Relaxed structures from a DFT study of ScI adsorbed on Al/Sc-terminated Al3Sc(111)

They can include metastable forms and reference structures, such as a clean host or a free molecule. Learned potentials proposed many of the starting structures, and made any amorphous part.

A slab (Al48ISc17), relaxed in rev-vdW-DF2 with the first 32 atoms held:
66
Lattice="11.5808 0 0 -5.7904 10.0292 0 0 0 25" pbc="T T F"
Sc 0 0 6
Al 2.895 0 6
Sc 5.79 0 6
Al 8.686 0 6
Al -1.448 2.507 6
Al 1.448 2.507 6
Al 4.343 2.507 6
Al 7.238 2.507 6
Sc -2.895 5.015 6
Al 0 5.015 6
Sc 2.895 5.015 6
Al 5.79 5.015 6
Al -4.343 7.522 6
Al -1.448 7.522 6
Al 1.448 7.522 6
Al 4.343 7.522 6
Al 1.448 0.836 8.364
Al 4.343 0.836 8.364
Al 7.238 0.836 8.364
Al 10.133 0.836 8.364
Sc 0 3.343 8.364
Al 2.895 3.343 8.364
Sc 5.79 3.343 8.364
Al 8.686 3.343 8.364
Al -1.448 5.85 8.364
Al 1.448 5.85 8.364
Al 4.343 5.85 8.364
Al 7.238 5.85 8.364
Sc -2.895 8.358 8.364
Al 0 8.358 8.364
Sc 2.895 8.358 8.364
Al 5.79 8.358 8.364
Sc 2.89 1.673 10.731
Sc 8.682 1.674 10.711
Sc 0.011 6.684 10.7
Sc 5.776 6.684 10.7
Al -0.01 1.711 10.785
Al 5.792 1.71 10.781
Al -1.446 4.17 10.793
Al 1.417 4.16 10.77
Al 4.364 4.161 10.765
Al 7.227 4.17 10.795
Al -2.898 6.685 10.751
Al 2.894 6.723 10.768
Al -4.329 9.191 10.755
Al -1.468 9.19 10.754
Al 1.472 9.191 10.767
Al 4.309 9.188 10.772
Sc 5.781 -0.001 13.084
Sc 2.892 5.015 13.057
Al -1.347 7.509 13.078
Al 7.143 7.517 13.069
Sc -5.781 10.028 13.092
Al 2.891 0.058 13.225
Al 0.027 4.971 13.188
Al 5.751 4.975 13.189
Sc -2.898 5.076 13.236
Al 1.488 7.547 13.227
Al 4.305 7.534 13.242
Al -1.441 2.525 13.255
Al 1.421 2.526 13.261
Al 4.369 2.526 13.253
Al 7.227 2.517 13.258
Al 2.887 10.018 13.254
Sc -2.906 8.036 15.266
I -2.929 5.475 16.312

A slab (Al48ISc17), relaxed in rev-vdW-DF2 with the first 32 atoms held:
66
Lattice="11.5808 0 0 -5.7904 10.0292 0 0 0 25" pbc="T T F"
Sc 0 0 6
Al 2.895 0 6
Sc 5.79 0 6
Al 8.686 0 6
Al -1.448 2.507 6
Al 1.448 2.507 6
Al 4.343 2.507 6
Al 7.238 2.507 6
Sc -2.895 5.015 6
Al 0 5.015 6
Sc 2.895 5.015 6
Al 5.79 5.015 6
Al -4.343 7.522 6
Al -1.448 7.522 6
Al 1.448 7.522 6
Al 4.343 7.522 6
Al 1.448 0.836 8.364
Al 4.343 0.836 8.364
Al 7.238 0.836 8.364
Al 10.133 0.836 8.364
Sc 0 3.343 8.364
Al 2.895 3.343 8.364
Sc 5.79 3.343 8.364
Al 8.686 3.343 8.364
Al -1.448 5.85 8.364
Al 1.448 5.85 8.364
Al 4.343 5.85 8.364
Al 7.238 5.85 8.364
Sc -2.895 8.358 8.364
Al 0 8.358 8.364
Sc 2.895 8.358 8.364
Al 5.79 8.358 8.364
Sc 2.898 1.672 10.698
Sc 8.676 1.677 10.703
Sc -0.006 6.69 10.728
Sc 5.792 6.684 10.698
Al -0.003 1.714 10.769
Al 5.783 1.704 10.793
Al -1.448 4.163 10.755
Al 1.45 4.171 10.774
Al 4.344 4.178 10.815
Al 7.206 4.169 10.793
Al -2.908 6.714 10.773
Al 2.903 6.688 10.773
Al -4.316 9.178 10.759
Al -1.478 9.191 10.773
Al 1.461 9.202 10.755
Al 4.305 9.175 10.769
Sc 0.001 0 13.046
Al -0.045 4.842 13.064
Sc -2.881 5.026 13.103
Al 1.574 7.647 13.064
Sc -0.003 10.011 13.103
Al 2.874 0.003 13.241
Al 1.438 2.458 13.21
Al 4.356 2.527 13.246
Al 5.78 4.993 13.246
Al 7.225 7.539 13.241
Al -1.555 7.584 13.181
Al 4.381 7.555 13.21
Al 8.701 0.024 13.253
Al 7.215 2.521 13.265
Al 10.12 2.482 13.253
Sc 2.83 5.053 13.257
Sc 0.224 6.557 15.175
I 2.424 5.286 16.296

A slab (Al48ISc17), relaxed in rev-vdW-DF2 with the first 32 atoms held:
66
Lattice="11.5808 0 0 -5.7904 10.0292 0 0 0 25" pbc="T T F"
Sc 0 0 6
Al 2.895 0 6
Sc 5.79 0 6
Al 8.686 0 6
Al -1.448 2.507 6
Al 1.448 2.507 6
Al 4.343 2.507 6
Al 7.238 2.507 6
Sc -2.895 5.015 6
Al 0 5.015 6
Sc 2.895 5.015 6
Al 5.79 5.015 6
Al -4.343 7.522 6
Al -1.448 7.522 6
Al 1.448 7.522 6
Al 4.343 7.522 6
Al 1.448 0.836 8.364
Al 4.343 0.836 8.364
Al 7.238 0.836 8.364
Al 10.133 0.836 8.364
Sc 0 3.343 8.364
Al 2.895 3.343 8.364
Sc 5.79 3.343 8.364
Al 8.686 3.343 8.364
Al -1.448 5.85 8.364
Al 1.448 5.85 8.364
Al 4.343 5.85 8.364
Al 7.238 5.85 8.364
Sc -2.895 8.358 8.364
Al 0 8.358 8.364
Sc 2.895 8.358 8.364
Al 5.79 8.358 8.364
Sc 2.891 1.675 10.731
Sc 8.693 1.663 10.7
Sc -0.005 6.688 10.711
Sc 5.785 6.7 10.7
Al 0.001 1.707 10.77
Al 5.783 1.691 10.754
Al -1.439 4.181 10.793
Al 1.408 4.168 10.785
Al 4.351 4.168 10.755
Al 7.238 4.182 10.751
Al -2.893 6.7 10.795
Al 2.883 6.718 10.773
Al -4.317 9.184 10.765
Al -1.48 9.172 10.781
Al 1.462 9.173 10.767
Al 4.31 9.176 10.768
Sc -0.002 0.002 13.057
Sc 5.786 0.008 13.084
Al 7.299 2.426 13.078
Sc 2.901 5.007 13.092
Al 5.747 5.1 13.068
Al -1.396 2.505 13.188
Al 4.29 2.481 13.224
Sc 8.63 4.986 13.237
Al 4.313 7.548 13.242
Al -4.328 7.575 13.189
Al 2.894 9.981 13.227
Al 1.418 2.521 13.261
Al -0.011 5 13.256
Al -1.461 7.527 13.258
Al 1.453 7.535 13.254
Al -2.899 9.997 13.253
Sc 6.064 3.515 15.265
I 8.272 4.81 16.313

A slab (Al48ISc17), relaxed in rev-vdW-DF2 with the first 32 atoms held:
66
Lattice="11.5808 0 0 -5.7904 10.0292 0 0 0 25" pbc="T T F"
Sc 0 0 6
Al 2.895 0 6
Sc 5.79 0 6
Al 8.686 0 6
Al -1.448 2.507 6
Al 1.448 2.507 6
Al 4.343 2.507 6
Al 7.238 2.507 6
Sc -2.895 5.015 6
Al 0 5.015 6
Sc 2.895 5.015 6
Al 5.79 5.015 6
Al -4.343 7.522 6
Al -1.448 7.522 6
Al 1.448 7.522 6
Al 4.343 7.522 6
Al 1.448 0.836 8.364
Al 4.343 0.836 8.364
Al 7.238 0.836 8.364
Al 10.133 0.836 8.364
Sc 0 3.343 8.364
Al 2.895 3.343 8.364
Sc 5.79 3.343 8.364
Al 8.686 3.343 8.364
Al -1.448 5.85 8.364
Al 1.448 5.85 8.364
Al 4.343 5.85 8.364
Al 7.238 5.85 8.364
Sc -2.895 8.358 8.364
Al 0 8.358 8.364
Sc 2.895 8.358 8.364
Al 5.79 8.358 8.364
Sc 2.891 1.679 10.716
Sc 8.681 1.674 10.712
Sc 0.005 6.683 10.716
Sc 5.781 6.685 10.715
Al -0.009 1.704 10.781
Al 5.791 1.702 10.776
Al -1.432 4.163 10.773
Al 1.417 4.163 10.771
Al 4.365 4.166 10.766
Al 7.213 4.163 10.776
Al -2.898 6.705 10.754
Al 2.893 6.72 10.771
Al -4.332 9.188 10.757
Al -1.466 9.187 10.754
Al 1.47 9.188 10.773
Al 4.311 9.186 10.78
Sc -2.897 5.039 13.093
Sc 2.892 5.016 13.062
Al 7.156 7.481 13.149
Sc -5.769 10.017 13.099
Sc -0.02 10.02 13.09
Al 2.892 0.09 13.156
Al 1.42 2.535 13.242
Al 4.371 2.537 13.236
Al 0.002 4.968 13.229
Al 5.778 4.975 13.234
Al -1.361 7.474 13.161
Al 1.489 7.544 13.23
Al 4.304 7.532 13.241
Al -1.438 2.521 13.254
Al 7.227 2.514 13.257
Al 2.888 10.015 13.253
Sc -2.916 8.352 15.343
I -3.128 8.222 18.006

A slab (Al48ISc17), relaxed in rev-vdW-DF2 with the first 32 atoms held:
66
Lattice="11.5808 0 0 -5.7904 10.0292 0 0 0 25" pbc="T T F"
Sc 0 0 6
Al 2.895 0 6
Sc 5.79 0 6
Al 8.686 0 6
Al -1.448 2.507 6
Al 1.448 2.507 6
Al 4.343 2.507 6
Al 7.238 2.507 6
Sc -2.895 5.015 6
Al 0 5.015 6
Sc 2.895 5.015 6
Al 5.79 5.015 6
Al -4.343 7.522 6
Al -1.448 7.522 6
Al 1.448 7.522 6
Al 4.343 7.522 6
Al 1.448 0.836 8.364
Al 4.343 0.836 8.364
Al 7.238 0.836 8.364
Al 10.133 0.836 8.364
Sc 0 3.343 8.364
Al 2.895 3.343 8.364
Sc 5.79 3.343 8.364
Al 8.686 3.343 8.364
Al -1.448 5.85 8.364
Al 1.448 5.85 8.364
Al 4.343 5.85 8.364
Al 7.238 5.85 8.364
Sc -2.895 8.358 8.364
Al 0 8.358 8.364
Sc 2.895 8.358 8.364
Al 5.79 8.358 8.364
Sc 2.889 1.675 10.727
Sc 8.687 1.669 10.698
Sc 0.002 6.686 10.698
Sc 5.781 6.692 10.703
Al -0.013 1.7 10.772
Al 5.799 1.674 10.773
Al -1.421 4.163 10.759
Al 1.417 4.176 10.772
Al 4.357 4.187 10.755
Al 7.2 4.16 10.769
Al -2.898 6.728 10.769
Al 2.888 6.719 10.793
Al -4.343 9.177 10.755
Al -1.445 9.185 10.773
Al 1.449 9.193 10.815
Al 4.311 9.184 10.793
Sc -2.893 5.013 13.046
Sc 0.015 0.011 13.102
Al 4.47 2.633 13.064
Sc 2.893 4.996 13.102
Al -2.94 9.856 13.064
Al 7.276 2.54 13.21
Al 10.121 2.523 13.241
Al 1.341 2.569 13.182
Al -0.02 5.018 13.241
Al -1.457 7.473 13.21
Al 1.461 7.541 13.247
Al 2.885 10.008 13.247
Sc 5.725 0.038 13.258
Al 5.807 5.038 13.254
Al 4.321 7.535 13.266
Al 7.226 7.496 13.254
Sc 3.121 1.541 15.176
I 5.322 0.27 16.295
